Relaxed structures from a DFT study of the aqueous cleavage of the Si-O bond of SiF3-OSiH3 (a cluster model of SiO2) by water (helped by H3PO4); 3 further explicit waters

They can include metastable forms and fragments. Learned potentials proposed many of the starting structures.

The reactants' complex (3 F, 14 H, 9 O, 1 P and 2 Si atoms, singlet), relaxed in B3LYP-D4 in a continuum of water:
29
pbc="F F F"
F -2.121 -1.038 1.98
Si -0.616 -1.196 2.466
F 0.098 -2.434 1.768
F -0.836 -1.762 3.954
O 0.252 0.118 2.678
Si 1.176 1.303 1.958
O -2.5 2.295 1.629
O -0.295 -0.418 0.098
P -1.138 0.181 -0.983
O -1.672 -0.875 -2.009
O -0.356 1.297 -1.766
O -2.463 0.85 -0.512
O 1.895 -1.637 -0.96
O 0.126 -2.534 -2.842
O 2.161 0.815 -2.143
H 2.224 0.697 1.115
H 1.803 2.029 3.086
H 0.329 2.234 1.189
H -3.378 2.693 1.749
H -1.889 3.048 1.578
H 0.643 1.13 -1.903
H 0.879 -2.336 -2.232
H 2.27 -0.068 -1.713
H 2.481 -2.127 -0.365
H 1.159 -1.277 -0.407
H 0.447 -2.314 -3.73
H -0.971 -1.528 -2.37
H 2.726 1.419 -1.636
H -2.434 1.435 0.321

The products' complex (3 F, 14 H, 9 O, 1 P and 2 Si atoms, singlet), relaxed in B3LYP-D4 in a continuum of water:
29
pbc="F F F"
F -3.016 2.676 -0.253
Si -1.994 1.416 -0.436
F -3.199 0.545 -1.25
F -0.791 2.287 0.388
O -0.445 -2.136 -1.429
Si -1.421 -3.276 -0.746
O 1.868 2.678 0.418
O 2.098 -1.856 2.359
P 1.499 -0.671 1.512
O 2.38 0.564 1.902
O 1.488 -0.918 0.034
O 0.087 -0.54 2.142
O -1.911 0.25 0.77
O 1.525 1.058 -1.601
O -1.002 1.386 -1.795
H -2.149 -3.931 -1.857
H -2.406 -2.665 0.187
H -0.633 -4.285 0.009
H 2.295 3.542 0.534
H 0.901 2.809 0.513
H 3.025 -2.084 2.169
H 2.231 1.407 1.366
H 0.235 -1.7 -0.86
H -2.509 -0.505 0.654
H -0.685 -0.196 1.56
H 1.571 0.224 -1.012
H 1.814 1.795 -0.98
H -1.374 0.913 -2.556
H 0.517 1.215 -1.744

An intermediate (3 F, 14 H, 9 O, 1 P and 2 Si atoms, singlet), relaxed in B3LYP-D4 in a continuum of water:
29
pbc="F F F"
F 0.79 -2.286 0.85
Si 0.116 -0.928 1.624
F -0.279 -1.885 2.882
F -0.634 0.378 2.443
O 1.542 -0.121 1.524
Si 2.102 1.379 1.935
O -2.512 2.326 2.095
O -1.003 -0.813 0.357
P -1.705 0.222 -0.557
O -2.227 -0.521 -1.792
O -0.719 1.361 -0.882
O -2.954 0.841 0.1
O -0.801 -2.165 -2.97
O 1.564 -1.874 -1.713
O 1.442 0.813 -1.994
H 1.287 2.442 1.303
H 3.494 1.464 1.435
H 2.095 1.555 3.407
H -1.747 1.819 2.436
H -2.158 3.197 1.852
H 2.201 1.254 -1.582
H -1.604 -1.241 -2.285
H 0.212 1.13 -1.336
H -1.132 -3.067 -2.831
H 0.101 -2.139 -2.551
H 1.396 -2.105 -0.773
H 2.348 -2.377 -1.983
H 1.596 -0.162 -1.887
H -2.81 1.501 0.892

An intermediate (3 F, 14 H, 9 O, 1 P and 2 Si atoms, singlet), relaxed in B3LYP-D4 in a continuum of water:
29
pbc="F F F"
F 0.029 -2.276 1.252
Si 0.527 -0.842 1.956
F 1.154 0.582 2.614
F 0.94 -1.642 3.315
O -0.999 -0.185 1.821
Si -1.562 1.345 2.198
O 0.887 1.393 -2.162
O -3.227 -0.582 -2.416
P -1.94 -0.71 -1.503
O -2.514 -1.202 -0.123
O -1.37 0.712 -1.224
O -0.996 -1.639 -2.174
O 1.538 -1.868 -1.459
O 1.628 -0.655 0.657
O 2.648 1.644 -0.011
H -1.479 1.568 3.659
H -0.803 2.386 1.475
H -2.977 1.362 1.768
H 1.535 1.522 -1.432
H 1.254 0.674 -2.701
H -3.942 -0.023 -2.063
H -1.962 -0.937 0.668
H -0.445 0.959 -1.618
H 0.584 -1.826 -1.759
H 1.748 -2.81 -1.35
H 1.587 -1.242 -0.276
H 2.078 0.234 0.495
H 3.6 1.671 -0.199
H 2.479 2.386 0.593

An intermediate (3 F, 14 H, 9 O, 1 P and 2 Si atoms, singlet), relaxed in B3LYP-D4 in a continuum of water:
29
pbc="F F F"
F -0.026 -2.284 1.405
Si 0.598 -0.859 2.051
F 0.833 -1.623 3.482
F 1.224 0.572 2.758
O -0.87 -0.078 1.778
Si -1.305 1.505 2.096
O 1.013 0.994 -1.964
O -3.468 -0.819 -2.146
P -2.081 -0.695 -1.407
O -2.502 -1.128 0.034
O -1.458 0.66 -1.461
O -1.194 -1.811 -2.055
O 1.364 -1.553 -1.625
O 1.792 -0.852 0.884
O 2.348 1.841 0.092
H -1.281 1.774 3.55
H -0.428 2.456 1.377
H -2.692 1.636 1.595
H 1.504 1.399 -1.167
H 1.293 0.021 -1.986
H -3.442 -0.675 -3.109
H -1.877 -0.805 0.76
H 0.008 0.943 -1.746
H -0.196 -1.761 -1.888
H 2.011 -2.163 -2.01
H 1.573 -1.448 -0.652
H 2.248 0.007 0.784
H 3.16 2.327 -0.126
H 1.851 2.419 0.695

An intermediate (3 F, 14 H, 9 O, 1 P and 2 Si atoms, singlet), relaxed in B3LYP-D4 in a continuum of water:
29
pbc="F F F"
F 0.583 -1.357 2.545
Si 1.687 -0.213 2.216
F 1.944 0.959 3.317
F 2.917 -1.145 2.824
O 0.222 0.853 1.664
Si -0.237 2.416 2.127
O 1.684 1.792 -1.104
O -2.684 -0.219 -2.039
P -1.263 -0.191 -1.405
O -1.242 -0.37 0.085
O -0.758 1.223 -1.857
O -0.44 -1.302 -2.137
O 1.696 -2.194 -1.039
O 2.343 -0.131 0.717
O -4.075 -2.381 -1.857
H -0.62 2.417 3.553
H 0.894 3.331 1.877
H -1.392 2.744 1.266
H 2.299 1.71 -1.852
H 1.804 2.698 -0.773
H -3.214 -1.086 -1.946
H -0.412 0.352 0.982
H 0.175 1.469 -1.561
H 0.399 -1.658 -1.662
H 1.528 -3.001 -0.526
H 2.01 -1.53 -0.383
H 2.032 0.572 0.096
H -4.291 -2.604 -0.936
H -3.589 -3.153 -2.191
